Relaxed structures from a DFT study of atomic Br adsorbed on Si/Ti-terminated C54-TiSi2(131) (axes a < b < c)

They can include metastable forms and reference structures, such as a clean host or a free molecule. Learned potentials proposed many of the starting structures, and made any amorphous part.

A slab (BrSi48Ti24), relaxed in rev-vdW-DF2 with the first 36 atoms held:
73
Lattice="11.2998 0 0 -0.3276 9.7828 0 0 0 22.5" pbc="T T F"
Ti 2.534 0.134 6.02
Si -0.004 1.211 6
Si 8.731 2.317 6.04
Ti 6.192 3.394 6.02
Si 3.653 4.472 6
Si 1.088 5.578 6.04
Ti 9.849 6.655 6.02
Si 7.311 7.733 6
Si 4.746 8.839 6.04
Si 6.667 0.95 6.576
Si 4.103 2.057 6.615
Ti 1.564 3.134 6.596
Si 10.325 4.211 6.576
Si 7.76 5.317 6.615
Ti 5.221 6.395 6.596
Si 2.682 7.472 6.576
Si 0.117 8.578 6.615
Ti 8.879 9.656 6.596
Si 4.083 0.167 8.302
Si 1.518 1.274 8.342
Ti 10.279 2.351 8.322
Si 7.74 3.428 8.302
Si 5.175 4.535 8.342
Ti 2.636 5.612 8.322
Si 0.098 6.689 8.302
Si 8.832 7.796 8.342
Ti 6.294 8.873 8.322
Si 8.189 1.013 8.918
Ti 5.651 2.09 8.898
Si 3.112 3.168 8.878
Si 0.547 4.274 8.918
Ti 9.308 5.351 8.898
Si 6.769 6.428 8.878
Si 4.204 7.535 8.918
Ti 1.666 8.612 8.898
Si 10.427 9.69 8.878
Si 0.518 2.388 10.628
Si 4.175 5.651 10.636
Si 7.829 8.908 10.628
Si 5.601 0.265 10.691
Ti 3.048 1.331 10.678
Si 9.256 3.519 10.686
Ti 6.709 4.59 10.673
Si 1.619 6.783 10.682
Ti 10.36 7.852 10.683
Ti 9.743 1.031 11.175
Si 7.232 2.146 11.209
Ti 2.084 4.301 11.18
Si 10.887 5.408 11.179
Ti 5.746 7.567 11.21
Si 3.248 8.672 11.184
Si 4.616 3.262 11.295
Si 8.265 6.517 11.289
Si 0.63 9.78 11.273
Ti 7.135 0.274 12.905
Si 4.676 1.297 12.904
Ti 10.787 3.541 12.886
Si 8.343 4.529 12.898
Ti 3.146 6.812 12.9
Si 0.697 7.805 12.905
Si 1.985 2.475 12.975
Si 5.635 5.725 12.955
Si 9.283 9.001 12.964
Ti 2.551 0.006 13.45
Ti 9.864 6.521 13.448
Si 11.26 1.047 13.465
Si 8.798 2.054 13.505
Si 3.553 4.325 13.453
Si 1.106 5.363 13.513
Si 7.277 7.559 13.492
Si 4.754 8.644 13.525
Ti 6.2 3.28 13.611
Br 6.202 3.373 15.997

A slab (BrSi48Ti24), relaxed in rev-vdW-DF2 with the first 36 atoms held:
73
Lattice="11.2998 0 0 -0.3276 9.7828 0 0 0 22.5" pbc="T T F"
Ti 2.534 0.134 6.02
Si -0.004 1.211 6
Si 8.731 2.317 6.04
Ti 6.192 3.394 6.02
Si 3.653 4.472 6
Si 1.088 5.578 6.04
Ti 9.849 6.655 6.02
Si 7.311 7.733 6
Si 4.746 8.839 6.04
Si 6.667 0.95 6.576
Si 4.103 2.057 6.615
Ti 1.564 3.134 6.596
Si 10.325 4.211 6.576
Si 7.76 5.317 6.615
Ti 5.221 6.395 6.596
Si 2.682 7.472 6.576
Si 0.117 8.578 6.615
Ti 8.879 9.656 6.596
Si 4.083 0.167 8.302
Si 1.518 1.274 8.342
Ti 10.279 2.351 8.322
Si 7.74 3.428 8.302
Si 5.175 4.535 8.342
Ti 2.636 5.612 8.322
Si 0.098 6.689 8.302
Si 8.832 7.796 8.342
Ti 6.294 8.873 8.322
Si 8.189 1.013 8.918
Ti 5.651 2.09 8.898
Si 3.112 3.168 8.878
Si 0.547 4.274 8.918
Ti 9.308 5.351 8.898
Si 6.769 6.428 8.878
Si 4.204 7.535 8.918
Ti 1.666 8.612 8.898
Si 10.427 9.69 8.878
Si 4.187 5.659 10.623
Si 7.826 8.915 10.627
Si 5.594 0.264 10.683
Ti 3.037 1.338 10.685
Si 0.507 2.392 10.66
Si 9.282 3.51 10.681
Ti 6.702 4.59 10.651
Si 1.619 6.774 10.687
Ti 10.364 7.841 10.689
Ti 2.12 4.292 11.135
Ti 9.722 1.031 11.233
Si 7.233 2.15 11.19
Si 10.891 5.389 11.212
Ti 5.743 7.571 11.199
Si 3.236 8.681 11.179
Si 4.62 3.261 11.259
Si 8.258 6.533 11.271
Si 0.614 9.777 11.3
Si 8.262 4.554 12.783
Ti 7.126 0.279 12.889
Si 4.669 1.295 12.904
Ti 3.17 6.816 12.876
Si 0.695 7.789 12.92
Si 1.958 2.522 12.977
Ti 10.755 3.613 13.043
Si 5.667 5.74 12.977
Si 9.281 8.956 12.989
Ti 2.529 0.022 13.449
Ti 6.191 3.269 13.449
Si 3.646 4.311 13.445
Si 11.259 1.048 13.473
Si 8.69 2.129 13.523
Si 1.264 5.302 13.454
Ti 9.864 6.466 13.531
Si 7.227 7.596 13.495
Si 4.744 8.655 13.518
Br 9.951 5.008 15.558
